Relaxed surfaces of CsGe2I6 (Fm-3m)

Miller indices refer to the conventional cell with roughly a = 11.5 Å. A slab's termination, or an adsorbate's site, needn't be the most stable one. Unless it was free, the lattice is the bulk crystal's, which may come from another functional.

A (100) slab (3 Cs, 6 Ge and 18 I atoms), relaxed in r2SCAN with the first 9 atoms held:
27
Lattice="8.2223 0 0 0 8.2223 0 0 0 30.9151" pbc="T T F"
Ge 4.111 0 14.004
I 2.056 2.056 14.004
I 6.167 2.056 14.004
Ge 0 4.111 14.004
I 2.056 6.167 14.004
I 6.167 6.167 14.004
I 4.111 0 16.911
I 0 4.111 16.911
Cs 4.111 4.111 16.911
I 2.024 2.024 7.612
I 6.198 2.024 7.612
I 2.024 6.198 7.612
I 6.198 6.198 7.612
Ge 4.111 0 8.128
Ge 0 4.111 8.128
Cs 0 0 10.839
I 4.111 0 10.755
I 0 4.111 10.755
I 2.056 2.056 20.047
I 6.167 2.056 20.047
I 2.056 6.167 20.047
I 6.167 6.167 20.047
Ge 4.111 0 20.553
Ge 0 4.111 20.553
Cs 0 0 22.649
I 4.111 0 23.2
I 0 4.111 23.2

A (100) slab (6 Cs, 12 Ge and 36 I atoms), relaxed in r2SCAN with the first 24 atoms held:
54
Lattice="8.2223 0 0 0 16.4446 0 0 0 33.8221" pbc="T T F"
I 4.111 0 14.004
I 0 4.111 14.004
Cs 4.111 4.111 14.004
I 4.111 8.222 14.004
I 0 12.333 14.004
Cs 4.111 12.333 14.004
Ge 4.111 0 16.911
I 2.056 2.056 16.911
I 6.167 2.056 16.911
Ge 0 4.111 16.911
I 2.056 6.167 16.911
I 6.167 6.167 16.911
Ge 4.111 8.222 16.911
I 2.056 10.278 16.911
I 6.167 10.278 16.911
Ge 0 12.333 16.911
I 2.056 14.389 16.911
I 6.167 14.389 16.911
Cs 0 0 19.818
I 4.111 0 19.818
I 0 4.111 19.818
Cs 0 8.222 19.818
I 4.111 8.222 19.818
I 0 12.333 19.818
I 4.111 16.405 7.706
Cs 0 16.227 8.268
I 0 12.34 8.638
Ge 4.111 0.48 10.35
I 2.03 2.184 10.505
I 6.192 2.184 10.505
I 2.111 6.171 10.838
I 6.111 6.171 10.838
I 2.144 10.169 10.838
I 6.078 10.169 10.838
Ge 0 13.004 11.242
I 2.103 14.535 11.239
I 6.12 14.535 11.239
Ge 0 4.638 11.334
Ge 4.111 8.554 11.385
Ge 4.111 0.401 22.483
Ge 0 4.506 22.512
I 2.079 6.068 22.942
I 6.143 6.068 22.942
I 2.04 10.237 22.863
I 6.183 10.237 22.863
I 2.036 1.945 23.013
I 6.186 1.945 23.013
I 2.054 14.355 23.075
I 6.168 14.355 23.075
Ge 4.111 8.571 23.34
Ge 0 12.62 23.442
Cs 4.111 12.252 25.581
I 4.111 8.417 25.969
I 0 12.406 26.1

A (110) slab (3 Cs, 6 Ge and 18 I atoms), relaxed in r2SCAN with the first 9 atoms held:
27
Lattice="8.2223 0 0 0 11.6281 0 0 0 26.6579" pbc="T T F"
I 2.056 2.907 12.301
I 6.167 2.907 12.301
I 2.056 8.721 12.301
I 6.167 8.721 12.301
Cs 0 0 14.357
I 4.111 0 14.357
Ge 4.111 2.907 14.357
I 4.111 5.814 14.357
Ge 4.111 8.721 14.357
I 2.074 3.006 7.644
I 6.148 3.006 7.644
I 2.074 8.622 7.644
I 6.148 8.622 7.644
Ge 0 2.875 9.16
Ge 0 8.753 9.16
I 0 0 9.919
I 0 5.814 10.065
Cs 4.111 5.814 10.242
I 2.048 2.679 17.026
I 6.174 2.679 17.026
I 2.048 8.949 17.026
I 6.174 8.949 17.026
Cs 4.111 5.814 18.217
Ge 0 2.793 18.707
Ge 0 8.835 18.707
I 0 5.814 19.293
I 0 0 19.587
